Relaxed point defects in BeMgTe2 (I-42d)

Each is one defect in a periodic cell, named by the atoms that it adds and removes. Nearby atoms may have rearranged, and its site needn't be the most stable one. Unless it was free, the lattice is the bulk crystal's, which may come from another functional.

One Be vacancy (Be15Mg16Te32, net moment 2 μB), relaxed in r2SCAN:
63
Lattice="-12.293 0 0 0 -12.293 0 18.4395 18.4395 11.747" pbc="T T T"
Mg -9.276 -9.273 0.043
Be -6.146 -6.146 0
Be 0 -6.146 0.004
Mg -3.017 -3.02 0.043
Te -7.418 -7.696 1.458
Te -1.27 -7.695 1.462
Te -4.875 -4.597 1.458
Te 1.27 -4.598 1.462
Te -7.43 -1.536 1.455
Te -4.863 1.536 1.455
Te -1.207 -1.503 1.559
Te 1.207 1.503 1.559
Mg -3.083 -6.156 2.919
Mg 3.083 -6.137 2.919
Be -6.155 -3.071 2.923
Mg -3.058 0.015 2.948
Mg 3.058 -0.015 2.948
Be -6.138 3.071 2.923
Be 0.013 -3.077 2.964
Be -0.013 3.077 2.964
Te -1.547 -4.35 4.404
Te 4.614 -4.338 4.407
Te -4.617 -1.8 4.392
Te 1.547 -1.824 4.44
Te -1.547 1.824 4.44
Te 4.617 1.8 4.392
Te -4.614 4.338 4.407
Te 1.547 4.35 4.404
Be -3.072 -3.058 5.855
Mg 0 0 5.874
Mg 6.146 0 5.873
Be 3.072 3.058 5.855
Be 9.205 3.075 5.892
Mg 0 6.146 5.873
Mg 6.146 6.146 5.873
Be 3.088 9.218 5.892
Te 1.809 1.533 7.34
Te 4.323 4.599 7.307
Te 10.497 4.599 7.343
Te 1.796 7.694 7.343
Te 7.97 7.694 7.307
Te 10.484 10.76 7.34
Te 7.947 1.529 7.355
Te 4.346 10.764 7.355
Mg 6.131 3.089 8.799
Mg 12.303 3.064 8.828
Be 3.069 6.134 8.783
Be 9.224 6.159 8.783
Mg 6.162 9.204 8.799
Mg 12.283 9.229 8.828
Be 3.075 12.302 8.824
Be 9.218 12.284 8.824
Te 7.649 4.939 10.188
Te 4.644 7.354 10.188
Te 13.841 4.876 10.285
Te 10.745 7.417 10.285
Te 7.683 11.01 10.292
Te 13.842 11.021 10.289
Te 4.61 13.576 10.292
Te 10.744 13.565 10.289
Be 12.293 6.146 11.743
Mg 15.42 9.163 11.704
Mg 9.166 15.423 11.704
